Relaxed structures from a DFT study of an SnS-type monolayer of SnSe; at +2% strain along the zigzag axis with the other axis held

They can include metastable forms, forms that only their symmetry keeps from distorting, and reference structures, such as a clean host or a free molecule. Many lattices were held, and may come from another functional.

A free-standing sheet (2 Se and 2 Sn atoms), relaxed in r2SCAN+rVV10:
4
Lattice="4.4813 0 0 0 4.2593 0 0 0 17" pbc="T T F"
Sn 2.444 2.13 7.119
Se 0.203 0 7.22
Se 2.444 2.13 9.78
Sn 0.203 0 9.881

A free-standing sheet (2 Se and 2 Sn atoms), relaxed in r2SCAN+rVV10:
4
Lattice="4.4813 0 0 0 4.2593 0 0 0 17" pbc="T T F"
Sn 2.633 2.129 7.039
Se 0.014 0 7.256
Se 2.255 2.13 9.702
Sn 0.393 0 9.919

A free-standing sheet (2 Se and 2 Sn atoms), relaxed in r2SCAN+rVV10:
4
Lattice="4.4813 0 0 0 4.2593 0 0 0 17" pbc="T T F"
Sn 2.189 2.13 7.069
Se 0.233 0 7.256
Se 2.414 2.13 9.744
Sn 0.458 0 9.931

A free-standing sheet (2 Se and 2 Sn atoms), relaxed in r2SCAN+rVV10:
4
Lattice="4.4813 0 0 0 4.2593 0 0 0 17" pbc="T T F"
Sn 2.444 2.27 7.094
Se 0.203 4.119 7.247
Se 2.444 1.99 9.753
Sn 0.203 0.14 9.906

A free-standing sheet (2 Se and 2 Sn atoms), relaxed in r2SCAN+rVV10 while held at one point of the path of reversal:
4
Lattice="4.4813 0 0 0 4.2593 0 0 0 17" pbc="T T F"
Sn 2.451 2.273 7.069
Se 0.203 4.117 7.23
Se 2.444 1.987 9.729
Sn 0.196 0.141 9.889

A free-standing sheet (2 Se and 2 Sn atoms), relaxed in r2SCAN:
4
Lattice="4.6086 0 0 0 4.2412 0 0 0 17" pbc="T T F"
Sn 2.513 2.121 7.135
Se 0.209 0 7.212
Se 2.513 2.121 9.788
Sn 0.209 0 9.865

A free-standing sheet (2 Se and 2 Sn atoms), relaxed in r2SCAN:
4
Lattice="4.6086 0 0 0 4.2412 0 0 0 17" pbc="T T F"
Sn 2.742 2.12 7.036
Se 4.588 0 7.267
Se 2.284 2.121 9.691
Sn 0.439 0 9.923

A free-standing sheet (2 Se and 2 Sn atoms), relaxed in r2SCAN:
4
Lattice="4.6086 0 0 0 4.2412 0 0 0 17" pbc="T T F"
Sn 2.161 2.121 7.049
Se 0.258 0 7.272
Se 2.464 2.121 9.728
Sn 0.562 0 9.951

A free-standing sheet (2 Se and 2 Sn atoms), relaxed in r2SCAN:
4
Lattice="4.6086 0 0 0 4.2412 0 0 0 17" pbc="T T F"
Sn 2.513 2.279 7.107
Se 0.209 4.082 7.244
Se 2.513 1.962 9.756
Sn 0.209 0.159 9.893

A free-standing sheet (2 Se and 2 Sn atoms), relaxed in r2SCAN while held at one point of the path of reversal:
4
Lattice="4.6086 0 0 0 4.2412 0 0 0 17" pbc="T T F"
Sn 2.161 2.119 7.028
Se 0.258 0.001 7.25
Se 2.464 2.122 9.708
Sn 0.561 4.24 9.93

A free-standing sheet (2 Se and 2 Sn atoms), relaxed in PBEsol:
4
Lattice="4.2364 0 0 0 4.322 0 0 0 17" pbc="T T F"
Sn 2.31 2.081 7.138
Se 0.192 0.08 7.152
Se 2.31 2.24 9.822
Sn 0.192 4.243 9.835

A free-standing sheet (2 Se and 2 Sn atoms), relaxed in PBEsol:
4
Lattice="4.2364 0 0 0 4.322 0 0 0 17" pbc="T T F"
Se 0.192 0 7.158
Sn 2.311 2.161 7.16
Sn 0.191 0 9.84
Se 2.31 2.161 9.842

A free-standing sheet (2 Se and 2 Sn atoms), relaxed in PBEsol:
4
Lattice="4.2364 0 0 0 4.322 0 0 0 17" pbc="T T F"
Sn 2.31 2.24 7.152
Se 0.192 4.243 7.165
Sn 0.192 0.079 9.848
Se 2.31 2.082 9.835

A free-standing sheet (2 Se and 2 Sn atoms), relaxed in LDA:
4
Lattice="4.1974 0 0 0 4.2821 0 0 0 17" pbc="T T F"
Sn 2.289 2.066 7.129
Se 0.191 0.075 7.16
Se 2.289 2.216 9.799
Sn 0.19 4.207 9.829

A free-standing sheet (2 Se and 2 Sn atoms), relaxed in LDA:
4
Lattice="4.1974 0 0 0 4.2821 0 0 0 17" pbc="T T F"
Se 0.19 0 7.174
Sn 2.29 2.141 7.158
Sn 0.189 0 9.842
Se 2.289 2.141 9.826

A free-standing sheet (2 Se and 2 Sn atoms), relaxed in LDA:
4
Lattice="4.1974 0 0 0 4.2821 0 0 0 17" pbc="T T F"
Sn 2.289 2.215 7.151
Se 0.19 4.208 7.18
Sn 0.19 0.074 9.849
Se 2.289 2.067 9.82
